Relaxed structures from a DFT study of self-trapped holes (a peroxide at charge +2) in amorphous In-Ga-Zn oxide (In:Ga:Zn = 1:4:1)

They can include metastable forms and reference structures, such as a clean host or a free molecule. Learned potentials proposed many of the starting structures, and made any amorphous part.

A periodic cell (Ga48In12O102Zn12, charge +2), relaxed in r2SCAN:
174
Lattice="12.8856 0 0 0 12.8856 0 0 0 12.8856" pbc="T T T"
In 1.726 3.407 0.063
O 9.685 4.404 0.126
O 12.224 3.12 0.173
Ga 2.058 8.095 0.22
O 3.895 4.218 0.26
O 7.316 3.409 0.367
O 4.561 12.005 0.403
Ga 6.33 0.195 0.572
Ga 8.943 2.558 0.669
O 2.882 9.623 0.744
O 6.244 8.666 0.787
Ga 1.669 10.976 0.762
O 8.264 0.762 0.924
O 5.275 1.67 1.007
O 3.71 6.907 1.022
Ga 11.349 11.751 0.991
O 12.292 0.456 1.185
Ga 10.223 6.084 1.19
O 12.722 10.505 1.168
O 0.681 7.694 1.414
Zn 5.41 10.368 1.415
O 1.459 4.712 1.742
Ga 7.357 7.432 1.668
O 10.803 8.022 1.734
O 9.782 11.294 1.808
O 2.122 2.099 1.941
Zn 3.391 5.186 1.867
O 6.678 11.803 1.908
O 2.011 12.343 1.936
In 3.73 0.646 1.965
Ga 11.618 3.366 1.99
O 10.054 2.441 2.155
O 11.493 5.171 2.257
O 8.674 6.084 2.32
Ga 8.383 12.384 2.298
Ga 0.722 0.788 2.492
Ga 4.366 7.763 2.542
Zn 0.298 6.119 2.623
Zn 9.902 9.53 2.613
O 5.904 6.649 2.739
O 8.05 8.769 2.906
In 12.786 9.165 2.869
O 4.618 9.486 2.924
O 12.807 2.506 3.169
Ga 1.54 3.518 3.209
O 3.477 4.195 3.57
O 3.029 7.093 3.837
O 4.446 1.292 3.884
Zn 9.888 1.667 3.924
O 11.292 10.127 3.912
O 8.477 0.244 3.963
O 6.279 3.857 4.027
Ga 9.2 6.399 4.016
O 8.901 8.263 4.04
O 1.511 9.959 4.008
O 0.23 7.486 4.145
O 0.878 0.257 4.306
Ga 6.168 5.731 4.29
Ga 4.676 3.006 4.352
O 1.142 4.871 4.454
O 3.663 11.842 4.734
Ga 2.027 8.379 4.843
In 4.971 10.178 4.811
Ga 2.944 5.508 4.909
Ga 1.833 11.623 4.859
O 11.134 0.803 5.045
O 9.165 3.174 5.03
O 10.614 5.931 5.029
O 7.772 5.985 5.133
Ga 7.394 3.006 5.293
Ga 4.91 0.262 5.435
O 6.216 8.601 5.438
O 6.19 11.779 5.432
Ga 7.971 12.138 5.443
Ga 12.796 1.547 5.45
O 4.818 5.895 5.602
Ga 12.065 7.114 5.6
O 8.945 10.572 5.57
Ga 10.817 10.337 5.653
O 11.908 3.336 5.843
Zn 8.028 8.901 5.773
O 6.349 1.611 5.946
O 1.512 2.561 5.877
O 3.558 8.999 5.859
Ga 10.359 4.267 5.986
O 4.196 3.354 6.141
Ga 0.612 4.276 6.285
O 11.118 8.548 6.313
O 1.217 8.1 6.561
O 1.466 11.318 6.649
O 2.376 5.257 6.695
O 6.991 4.05 6.799
O 12.582 5.887 6.845
O 8.52 0.11 7.002
In 10.565 0.427 6.993
O 3.925 0.731 7.034
Ga 2.925 2.311 7.014
Ga 7.956 5.828 7.003
In 5.114 7.864 6.989
O 11.329 11.382 7.044
Ga 5.188 4.681 7.081
O 8.527 7.667 7.31
O 12.625 0.997 7.386
O 9.493 4.92 7.532
In 2.401 9.699 7.525
Ga 1.891 6.75 7.648
Zn 6.414 2.368 7.807
O 6.242 6.207 7.882
Ga 10.306 8.122 7.891
O 4.111 10.91 8.002
Zn 0.155 11.917 7.993
O 0.174 3.862 8.264
O 3.487 7.531 8.26
O 6.238 9.124 8.403
O 10.36 2.027 8.463
Ga 3.436 12.534 8.465
Ga 12.176 2.331 8.649
Ga 12.23 5.485 8.716
Ga 8.046 12.731 8.735
O 5.205 3.841 8.772
O 9.545 9.502 8.848
O 2.71 2.421 8.852
O 11.034 6.886 8.999
Ga 7.868 8.676 9.091
O 6.37 12.156 9.078
O 1.741 12.667 9.123
O 0.96 6.377 9.197
Ga 5.465 10.574 9.205
O 7.407 1.605 9.293
Zn 9.585 5.68 9.566
O 2.181 9.516 9.562
O 12.467 10.958 9.731
In 6.266 5.655 9.932
O 9.326 12.356 9.935
In 9.186 2.78 9.958
O 8.213 7.044 10.024
Ga 1.68 1.323 10.099
Ga 3.868 3.211 10.116
O 11.056 4.389 10.159
Zn 3.535 8.257 10.151
O 4.172 12.88 10.246
O 12.733 1.627 10.32
In 10.52 10.695 10.326
Ga 5.924 0.756 10.405
O 8.127 4.5 10.457
O 3.48 4.958 10.569
Ga 1.803 5.742 10.658
Ga 0.999 10.313 10.672
O 5.128 7.277 10.874
O 7.598 9.392 10.896
O 4.702 10.142 10.875
O 5.289 2.428 11.063
O 2.512 2.224 11.446
O 2.632 7.088 11.643
Ga 8.751 8.106 11.576
Ga 3.8 11.616 11.63
O 0.686 4.778 11.671
O 10.291 9.096 11.723
O 6.893 12.859 11.731
Zn 8.864 0.009 11.832
O 9.687 1.907 11.819
Zn 5.954 8.841 11.787
O 1.927 11.553 11.84
Ga 11.674 4.645 11.92
O 0.69 8.958 11.89
O 6.005 5.122 11.99
In 11.714 1.245 12.11
Ga 4.279 6.012 12.128
O 10.809 12.161 12.134
Ga 7.952 4.948 12.357
O 11.213 6.353 12.468
Ga 5.493 3.206 12.782
In 11.9 8.289 12.825
O 8.247 6.843 12.86

A periodic cell (Ga48In12O102Zn12, charge +2), relaxed in HSE06:
174
Lattice="12.8856 0 0 0 12.8856 0 0 0 12.8856" pbc="T T T"
In 1.731 3.418 0.055
O 9.666 4.401 0.131
O 12.217 3.12 0.156
Ga 2.039 8.095 0.223
O 3.907 4.214 0.255
O 7.309 3.405 0.356
O 4.568 11.998 0.409
Ga 6.334 0.188 0.576
Ga 8.938 2.561 0.668
O 6.245 8.66 0.786
O 2.855 9.604 0.787
Ga 1.682 10.982 0.774
O 8.268 0.765 0.925
O 5.275 1.661 0.997
O 3.718 6.9 1.026
Ga 11.368 11.759 0.988
O 12.309 0.463 1.174
Ga 10.214 6.073 1.182
O 12.74 10.522 1.192
O 0.664 7.699 1.418
Zn 5.446 10.364 1.439
O 1.469 4.716 1.727
Ga 7.353 7.43 1.666
O 10.78 8.005 1.7
O 9.807 11.306 1.814
O 2.129 2.11 1.935
Zn 3.405 5.175 1.862
O 6.703 11.804 1.901
O 2.027 12.367 1.926
In 3.732 0.669 1.959
Ga 11.615 3.363 1.97
O 10.055 2.441 2.147
O 11.492 5.164 2.238
O 8.668 6.085 2.312
Ga 8.401 12.388 2.293
Ga 0.729 0.799 2.489
Ga 4.362 7.769 2.542
Zn 0.288 6.121 2.618
Zn 9.916 9.524 2.59
O 5.902 6.66 2.752
O 8.073 8.757 2.901
In 12.816 9.177 2.874
O 4.641 9.483 2.941
O 12.814 2.514 3.14
Ga 1.536 3.527 3.187
O 3.477 4.198 3.574
O 4.443 1.297 3.885
Zn 9.879 1.676 3.927
O 3.033 7.107 3.853
O 11.295 10.084 3.911
O 8.489 0.231 3.963
O 6.266 3.859 4.036
Ga 9.182 6.399 4.007
O 8.87 8.253 4.023
O 1.513 9.966 4.03
O 0.23 7.495 4.148
O 0.875 0.264 4.306
Ga 6.157 5.73 4.294
Ga 4.666 3.008 4.363
O 1.146 4.865 4.439
In 4.96 10.186 4.823
O 3.66 11.846 4.763
Ga 2.939 5.513 4.902
Ga 2.034 8.389 4.862
Ga 1.831 11.636 4.876
O 9.151 3.182 5.027
O 10.602 5.934 5.007
O 11.133 0.824 5.054
O 7.762 5.985 5.129
Ga 7.384 3.016 5.296
Ga 4.91 0.269 5.44
O 6.188 11.788 5.416
Ga 7.971 12.132 5.441
Ga 12.793 1.55 5.466
O 6.206 8.63 5.467
O 4.816 5.894 5.607
Ga 12.047 7.112 5.582
Ga 10.815 10.325 5.647
O 8.95 10.57 5.56
O 11.904 3.346 5.825
Zn 8.026 8.903 5.768
O 1.502 2.562 5.9
O 3.562 9.012 5.879
O 6.349 1.621 5.95
Ga 10.355 4.274 5.968
O 4.194 3.358 6.15
Ga 0.606 4.281 6.27
O 11.121 8.543 6.32
O 1.239 8.108 6.575
O 2.36 5.266 6.677
O 1.462 11.316 6.66
O 6.988 4.056 6.8
O 12.577 5.892 6.822
O 8.527 0.083 7.011
In 10.56 0.422 6.985
O 3.922 0.737 7.043
Ga 2.923 2.315 7.02
Ga 7.956 5.838 6.997
In 5.122 7.874 7.005
O 11.33 11.389 7.019
Ga 5.192 4.689 7.081
O 8.53 7.671 7.307
O 12.602 1.003 7.395
O 9.491 4.93 7.509
In 2.401 9.71 7.53
Ga 1.91 6.754 7.646
Zn 6.42 2.381 7.814
O 6.251 6.212 7.884
Ga 10.304 8.116 7.892
O 4.1 10.916 8.029
Zn 0.149 11.921 7.999
O 0.141 3.863 8.249
O 3.506 7.516 8.261
O 6.243 9.128 8.419
O 10.34 2.008 8.479
Ga 3.437 12.545 8.479
Ga 12.149 2.337 8.654
Ga 12.239 5.496 8.688
Ga 8.049 12.728 8.744
O 5.205 3.864 8.775
O 2.713 2.436 8.856
O 9.553 9.487 8.859
O 11.038 6.874 8.986
Ga 7.873 8.674 9.099
O 6.377 12.154 9.089
O 1.744 12.693 9.127
O 0.973 6.361 9.185
Ga 5.466 10.579 9.213
O 7.409 1.6 9.297
Zn 9.593 5.666 9.555
O 2.164 9.495 9.554
O 12.468 10.948 9.743
In 6.276 5.66 9.928
O 9.314 12.322 9.947
In 9.184 2.774 9.972
O 8.222 7.037 10.018
Ga 1.669 1.349 10.091
Ga 3.869 3.223 10.115
Zn 3.537 8.25 10.148
O 11.047 4.371 10.161
O 12.725 1.636 10.321
In 10.526 10.683 10.328
O 4.182 12.87 10.255
Ga 5.927 0.75 10.411
O 8.128 4.492 10.451
O 3.466 4.958 10.583
Ga 1.799 5.751 10.664
Ga 0.999 10.294 10.678
O 5.127 7.262 10.874
O 7.603 9.37 10.902
O 4.703 10.136 10.875
O 5.278 2.421 11.055
O 2.496 2.237 11.444
Ga 8.759 8.092 11.573
Ga 3.813 11.61 11.637
O 0.687 4.782 11.673
O 2.629 7.09 11.652
O 10.297 9.084 11.713
O 6.895 12.868 11.737
Zn 8.87 0.006 11.836
O 9.689 1.904 11.821
Zn 5.956 8.826 11.784
O 1.946 11.515 11.845
Ga 11.68 4.639 11.905
O 0.672 8.948 11.899
O 6.005 5.114 11.969
In 11.712 1.247 12.107
Ga 4.28 6.005 12.124
O 10.825 12.167 12.136
Ga 7.946 4.942 12.35
O 11.206 6.336 12.459
Ga 5.494 3.197 12.771
In 11.889 8.263 12.82
O 8.236 6.836 12.852

A periodic cell (Ga48In12O102Zn12), relaxed in r2SCAN:
174
Lattice="12.8856 0 0 0 12.8856 0 0 0 12.8856" pbc="T T T"
In 1.73 3.362 0.081
O 9.742 4.397 0.118
O 12.205 3.131 0.256
Ga 2.078 7.966 0.252
O 7.402 3.34 0.351
O 3.925 4.111 0.379
O 4.631 11.908 0.497
Ga 6.407 0.168 0.55
Ga 9.063 2.526 0.625
O 2.867 9.498 0.836
Ga 1.69 10.884 0.818
O 8.415 0.715 0.901
O 6.484 8.714 0.877
Ga 11.373 11.715 1.004
O 5.346 1.607 1.058
O 3.708 6.851 1.085
Ga 10.262 6.054 1.222
O 12.73 10.434 1.18
O 12.273 0.428 1.284
O 0.684 7.624 1.464
Zn 5.549 10.361 1.479
O 1.5 4.657 1.765
Ga 7.444 7.432 1.802
O 10.798 8.002 1.791
O 9.826 11.189 1.847
Zn 3.427 5.124 1.931
O 6.791 11.802 1.909
O 2.033 12.299 1.928
In 3.762 0.606 1.984
O 2.158 2.06 2.033
Ga 11.646 3.364 2.051
O 10.053 2.494 2.195
O 11.523 5.17 2.313
O 8.679 5.997 2.304
Ga 8.491 12.378 2.297
Ga 0.763 0.764 2.493
Ga 4.327 7.757 2.581
Zn 0.343 6.071 2.716
O 5.914 6.689 2.79
Zn 9.838 9.462 2.773
In 12.805 9.129 2.895
O 4.707 9.46 2.931
O 12.834 2.501 3.237
Ga 1.589 3.489 3.268
O 8.433 8.31 3.473
O 3.488 4.201 3.68
O 4.395 1.344 3.882
Zn 9.841 1.719 3.932
O 3.049 7.164 3.934
O 8.497 0.241 3.964
Ga 9.134 6.616 3.96
O 1.536 9.954 4.005
O 11.295 10.041 3.973
O 6.248 3.908 4.098
O 0.268 7.528 4.234
O 0.878 0.26 4.301
Ga 6.15 5.772 4.344
O 1.126 4.946 4.399
Ga 4.683 3.003 4.509
O 3.657 11.807 4.565
In 4.959 10.171 4.823
Ga 1.835 11.642 4.836
Ga 2.939 5.555 4.945
O 11.122 0.846 4.998
O 9.155 3.237 5.03
O 10.542 6.108 4.975
Ga 2.018 8.432 4.96
O 7.781 6.052 5.132
Ga 12.782 1.631 5.348
Ga 7.395 3.053 5.325
Ga 4.808 0.253 5.37
O 6.208 8.605 5.444
O 8.954 10.578 5.445
O 6.146 11.794 5.428
Ga 7.932 12.155 5.439
Ga 12.004 7.202 5.61
Zn 8.04 8.907 5.55
O 4.821 5.91 5.668
Ga 10.839 10.408 5.698
O 6.332 1.592 5.795
O 1.489 2.678 5.808
O 11.875 3.439 5.759
Ga 10.342 4.387 5.927
O 3.586 9.069 5.974
Ga 0.57 4.378 6.245
O 4.198 3.366 6.305
O 11.179 8.658 6.393
O 1.338 11.266 6.566
O 3.542 0.638 6.733
O 2.289 5.336 6.676
O 1.287 8.182 6.695
O 12.478 5.948 6.819
In 10.544 0.51 6.947
O 7.004 3.957 6.901
O 8.504 0.067 7.015
Ga 2.819 2.31 7.043
Ga 8.038 5.988 6.991
Ga 5.289 4.715 7.133
In 5.167 7.898 7.053
O 11.305 11.473 7.08
O 8.591 7.821 7.21
O 12.644 1.069 7.272
O 9.532 5.047 7.49
In 2.45 9.902 7.589
Zn 6.446 2.102 7.723
Ga 1.988 6.822 7.723
O 6.404 6.301 7.84
Ga 10.309 8.205 7.931
Zn 0.221 12.045 7.983
O 4.147 11.096 8.082
O 0.144 3.941 8.194
O 10.327 2.176 8.286
O 3.636 7.374 8.356
Ga 12.144 2.406 8.51
O 6.212 9.154 8.495
Ga 3.69 12.85 8.551
Ga 12.232 5.559 8.694
O 4.944 1.497 8.785
Ga 8.126 12.732 8.806
O 2.533 2.546 8.94
O 5.177 4.334 8.918
O 9.562 9.576 8.911
O 11.044 6.957 9.033
O 1.877 12.754 9.051
O 0.995 6.362 9.215
Ga 7.873 8.797 9.15
O 6.515 12.056 9.201
O 7.596 1.617 9.305
Ga 5.422 10.616 9.322
Zn 9.615 5.701 9.574
O 2.242 9.405 9.563
O 12.585 10.913 9.707
Ga 4.12 3.144 9.831
O 9.475 12.394 9.943
In 9.272 2.775 9.966
In 6.39 5.754 9.955
O 8.257 7.109 9.984
Ga 1.54 1.317 10.104
O 12.561 1.538 10.086
O 11.063 4.416 10.154
Zn 3.604 8.179 10.203
Ga 5.877 0.792 10.355
In 10.64 10.734 10.369
O 8.19 4.536 10.484
O 4.236 12.665 10.467
Ga 1.79 5.616 10.658
Ga 1.054 10.185 10.69
O 3.331 4.626 10.789
O 5.16 7.191 10.971
O 7.62 9.383 10.983
O 4.711 9.981 10.969
O 5.16 2.395 11.189
Ga 8.81 8.105 11.607
O 6.971 0.122 11.711
O 0.638 4.695 11.673
O 2.662 6.944 11.667
O 10.35 9.102 11.741
Zn 8.971 0.088 11.803
O 9.872 1.917 11.819
Ga 3.82 11.461 11.759
O 1.542 1.583 11.926
Zn 6.008 8.743 11.885
O 0.722 8.813 11.884
O 1.952 11.368 11.894
Ga 11.63 4.608 11.957
O 6.028 5.05 12.043
In 12.037 1.234 12.117
Ga 4.265 5.816 12.116
O 10.958 12.156 12.136
Ga 7.983 4.926 12.385
O 11.238 6.347 12.502
Ga 5.548 3.16 12.829
O 8.287 6.825 12.856
In 11.919 8.271 12.883

A periodic cell (Ga48In12O102Zn12, charge +1, net moment 1 μB), relaxed in r2SCAN:
174
Lattice="12.8856 0 0 0 12.8856 0 0 0 12.8856" pbc="T T T"
In 1.735 3.425 0.075
O 9.693 4.419 0.14
O 12.217 3.11 0.192
Ga 2.027 8.093 0.186
O 3.879 4.23 0.305
O 7.322 3.42 0.38
O 4.553 12.052 0.38
Ga 6.354 0.262 0.576
Ga 8.958 2.574 0.677
O 2.894 9.615 0.677
O 5.967 8.573 0.787
Ga 1.669 10.961 0.761
O 8.286 0.769 0.934
O 5.278 1.707 1.024
O 3.683 6.885 0.951
Ga 11.335 11.722 1.023
O 12.283 0.435 1.204
O 12.728 10.491 1.16
Ga 10.293 6.126 1.261
O 0.686 7.694 1.401
Zn 5.404 10.47 1.406
Ga 7.441 7.471 1.66
O 1.46 4.707 1.763
O 10.856 8.062 1.776
O 9.789 11.252 1.846
O 2.108 2.086 1.938
Zn 3.369 5.258 1.934
O 6.668 11.855 1.898
O 2.018 12.331 1.93
In 3.725 0.659 1.956
Ga 11.63 3.358 2.011
Ga 4.636 7.921 2.135
O 10.055 2.452 2.173
O 11.537 5.16 2.275
Ga 8.402 12.354 2.292
O 8.749 6.157 2.354
Ga 0.72 0.769 2.5
O 7.92 9.034 2.492
Zn 0.338 6.131 2.646
O 5.965 6.665 2.68
Zn 9.785 9.472 2.817
In 12.72 9.149 2.883
O 4.574 9.546 2.881
O 12.809 2.485 3.189
Ga 1.542 3.504 3.222
O 3.453 4.172 3.588
O 2.977 7.02 3.82
O 4.439 1.297 3.88
Zn 9.884 1.641 3.927
O 11.325 10.246 3.926
O 8.47 0.232 3.955
O 6.267 3.892 4.021
O 1.505 9.931 3.987
Ga 9.256 6.489 4.076
O 0.173 7.472 4.138
O 0.885 0.237 4.309
Ga 6.164 5.79 4.271
O 9.338 8.27 4.306
Ga 4.679 3.012 4.357
O 1.112 4.833 4.477
O 3.666 11.825 4.721
Ga 2.071 8.343 4.781
In 4.997 10.159 4.775
Ga 1.834 11.587 4.841
Ga 2.916 5.515 4.914
O 11.136 0.788 5.051
O 9.158 3.13 5.051
O 10.642 5.845 5.067
O 7.777 6.003 5.122
Ga 7.38 3.025 5.274
Ga 4.9 0.25 5.419
O 6.25 8.587 5.406
O 6.188 11.777 5.421
Ga 7.97 12.142 5.45
Ga 12.8 1.522 5.461
O 4.826 5.901 5.601
Ga 12.037 7.086 5.604
O 8.95 10.598 5.622
Zn 8.083 8.86 5.651
Ga 10.82 10.314 5.667
O 3.59 8.999 5.829
O 6.343 1.616 5.921
O 1.512 2.537 5.896
O 11.903 3.295 5.899
Ga 10.345 4.221 6.007
O 4.213 3.342 6.154
Ga 0.608 4.254 6.296
O 11.221 8.566 6.396
O 1.262 8.085 6.516
O 1.476 11.313 6.643
O 2.389 5.215 6.709
O 6.988 4.05 6.794
O 12.629 5.891 6.862
O 8.505 0.141 7.007
In 10.559 0.409 6.997
O 3.929 0.723 7.029
Ga 2.934 2.307 7.019
Ga 7.96 5.838 6.994
In 5.123 7.859 6.956
Ga 5.188 4.691 7.077
O 11.319 11.37 7.072
O 8.535 7.666 7.331
O 12.623 0.977 7.398
In 2.41 9.674 7.487
O 9.473 4.895 7.551
Ga 1.875 6.728 7.619
Zn 6.425 2.365 7.784
O 6.25 6.211 7.881
Ga 10.309 8.131 7.908
O 4.108 10.905 7.992
Zn 0.154 11.896 7.985
O 3.482 7.52 8.226
O 0.166 3.853 8.296
O 6.222 9.113 8.401
O 10.357 2.012 8.474
Ga 3.425 12.524 8.452
Ga 12.173 2.313 8.654
Ga 12.228 5.484 8.717
Ga 8.043 12.74 8.74
O 5.199 3.858 8.781
O 2.712 2.406 8.858
O 9.533 9.492 8.884
O 11.027 6.872 9.008
Ga 7.854 8.653 9.072
O 6.374 12.15 9.09
O 1.737 12.658 9.124
O 0.957 6.377 9.19
Ga 5.459 10.571 9.196
O 7.396 1.615 9.292
O 2.17 9.518 9.533
Zn 9.573 5.671 9.559
O 12.46 10.967 9.737
In 6.264 5.636 9.927
O 9.32 12.361 9.943
In 9.196 2.789 9.968
O 8.207 7.036 10.03
Ga 1.677 1.309 10.109
Ga 3.862 3.201 10.12
Zn 3.501 8.226 10.111
O 4.167 0.004 10.234
O 11.028 4.379 10.187
O 12.728 1.607 10.33
In 10.518 10.702 10.335
Ga 5.918 0.764 10.405
O 8.117 4.496 10.477
O 3.436 4.929 10.594
Ga 1.764 5.731 10.661
Ga 1.001 10.316 10.657
O 5.096 7.244 10.842
O 7.546 9.365 10.91
O 4.683 10.154 10.861
O 5.279 2.431 11.078
O 2.498 2.217 11.458
O 2.599 7.095 11.601
Ga 8.741 8.108 11.565
Ga 3.787 11.625 11.62
O 6.9 0.007 11.736
O 0.651 4.782 11.693
O 10.272 9.101 11.725
Zn 8.873 0.018 11.842
O 9.697 1.913 11.829
Zn 5.89 8.815 11.758
O 1.917 11.558 11.835
O 0.667 8.961 11.865
Ga 11.629 4.647 11.955
O 5.985 5.109 11.993
In 11.721 1.232 12.132
Ga 4.247 5.989 12.114
O 10.8 12.153 12.157
Ga 7.953 4.961 12.375
O 11.198 6.376 12.495
Ga 5.485 3.241 12.793
O 8.177 6.867 12.847
In 11.886 8.325 12.845

A periodic cell (Ga48In12O102Zn12, charge +1, net moment 1 μB), relaxed in HSE06:
174
Lattice="12.8856 0 0 0 12.8856 0 0 0 12.8856" pbc="T T T"
In 1.734 3.438 0.062
O 9.673 4.414 0.15
O 12.21 3.106 0.179
Ga 2.02 8.096 0.188
O 3.882 4.225 0.298
O 7.314 3.415 0.372
O 4.557 12.05 0.386
Ga 6.361 0.26 0.584
Ga 8.949 2.575 0.685
O 2.884 9.602 0.703
O 5.984 8.577 0.785
Ga 1.685 10.968 0.77
O 8.282 0.773 0.944
O 3.696 6.882 0.948
O 5.277 1.7 1.016
Ga 11.357 11.727 1.021
O 12.3 0.439 1.194
O 12.752 10.506 1.184
Ga 10.288 6.105 1.254
O 0.682 7.699 1.402
Zn 5.413 10.478 1.419
O 1.469 4.712 1.744
Ga 7.44 7.449 1.651
O 10.853 8.041 1.749
O 9.812 11.27 1.849
In 3.725 0.685 1.949
O 2.112 2.096 1.928
Zn 3.38 5.251 1.925
O 6.692 11.85 1.887
O 2.035 12.353 1.922
Ga 11.628 3.35 1.996
Ga 4.658 7.934 2.105
O 10.056 2.449 2.171
O 11.54 5.149 2.255
O 8.743 6.149 2.342
Ga 8.415 12.358 2.294
Ga 0.727 0.776 2.498
O 7.922 9.011 2.501
Zn 0.33 6.133 2.642
O 5.963 6.668 2.684
Zn 9.83 9.466 2.779
In 12.755 9.16 2.887
O 4.601 9.539 2.892
O 12.816 2.489 3.163
Ga 1.538 3.511 3.195
O 3.451 4.174 3.589
O 4.435 1.301 3.881
Zn 9.874 1.646 3.935
O 2.961 7.025 3.853
O 11.348 10.216 3.936
O 8.479 0.218 3.96
O 6.252 3.894 4.029
O 1.516 9.935 4.009
Ga 9.227 6.499 4.065
O 0.164 7.482 4.136
O 0.883 0.244 4.311
Ga 6.149 5.788 4.272
O 9.276 8.275 4.259
Ga 4.668 3.014 4.366
O 1.112 4.82 4.46
O 3.664 11.828 4.747
Ga 2.082 8.353 4.808
In 4.988 10.166 4.783
Ga 2.904 5.511 4.91
Ga 1.833 11.598 4.857
O 9.142 3.138 5.047
O 10.621 5.85 5.037
O 11.135 0.805 5.065
O 7.76 6.003 5.119
Ga 7.368 3.034 5.277
Ga 4.9 0.257 5.425
O 6.244 8.619 5.434
O 6.187 11.786 5.406
Ga 12.797 1.523 5.48
Ga 7.97 12.138 5.455
O 4.825 5.901 5.609
Ga 12.003 7.087 5.572
Zn 8.085 8.871 5.648
O 8.96 10.604 5.627
Ga 10.823 10.31 5.666
O 6.34 1.626 5.926
O 1.498 2.538 5.923
O 11.895 3.306 5.882
O 3.6 9.015 5.854
Ga 10.337 4.23 5.983
O 4.208 3.349 6.16
Ga 0.598 4.259 6.272
O 11.207 8.556 6.394
O 1.288 8.099 6.537
O 2.367 5.221 6.694
O 1.472 11.315 6.653
O 6.985 4.054 6.797
O 12.619 5.899 6.818
O 8.51 0.121 7.02
In 10.555 0.407 6.996
O 3.923 0.73 7.036
Ga 2.932 2.314 7.024
Ga 7.959 5.85 6.987
In 5.139 7.871 6.969
Ga 5.195 4.697 7.076
O 11.323 11.38 7.058
O 8.537 7.67 7.334
O 12.599 0.991 7.412
O 9.474 4.912 7.523
In 2.415 9.694 7.493
Ga 1.915 6.74 7.614
Zn 6.441 2.377 7.794
O 6.261 6.214 7.884
Ga 10.307 8.12 7.909
O 4.1 10.917 8.022
Zn 0.15 11.906 7.994
O 3.516 7.503 8.229
O 0.118 3.866 8.287
O 6.231 9.119 8.418
O 10.33 1.99 8.493
Ga 3.431 12.541 8.469
Ga 12.136 2.327 8.666
Ga 12.252 5.521 8.653
O 5.197 3.882 8.784
Ga 8.05 12.743 8.755
O 2.711 2.423 8.86
O 9.549 9.471 8.9
O 11.034 6.854 8.998
Ga 7.862 8.648 9.079
O 6.383 12.151 9.102
O 1.743 12.684 9.13
O 0.979 6.372 9.168
Ga 5.465 10.578 9.203
O 7.399 1.612 9.304
Zn 9.582 5.646 9.547
O 2.16 9.497 9.526
O 12.465 10.957 9.75
In 6.268 5.632 9.924
In 9.204 2.788 9.999
O 8.228 7.026 10.023
O 9.309 12.322 9.96
Ga 1.66 1.338 10.099
Ga 3.861 3.213 10.119
Zn 3.504 8.215 10.107
O 4.179 -0.001 10.243
O 10.973 4.32 10.213
O 12.716 1.618 10.333
In 10.528 10.689 10.34
Ga 5.924 0.763 10.413
O 8.102 4.487 10.473
O 3.417 4.928 10.606
Ga 1.753 5.737 10.662
Ga 1.005 10.298 10.662
O 5.096 7.227 10.844
O 7.559 9.34 10.915
O 4.69 10.152 10.863
O 5.266 2.427 11.072
O 2.48 2.23 11.454
O 2.591 7.092 11.608
Ga 8.757 8.09 11.558
Ga 3.801 11.622 11.624
O 6.902 0.016 11.746
O 0.639 4.779 11.68
Zn 5.897 8.801 11.749
O 10.285 9.086 11.72
Zn 8.878 0.01 11.849
O 9.696 1.901 11.844
O 1.937 11.525 11.837
Ga 11.619 4.63 11.944
O 0.655 8.955 11.876
O 5.98 5.1 11.979
In 11.718 1.231 12.133
Ga 4.245 5.98 12.108
O 10.818 12.154 12.159
Ga 7.944 4.952 12.366
O 11.189 6.354 12.485
Ga 5.482 3.235 12.783
O 8.166 6.858 12.836
In 11.885 8.292 12.839
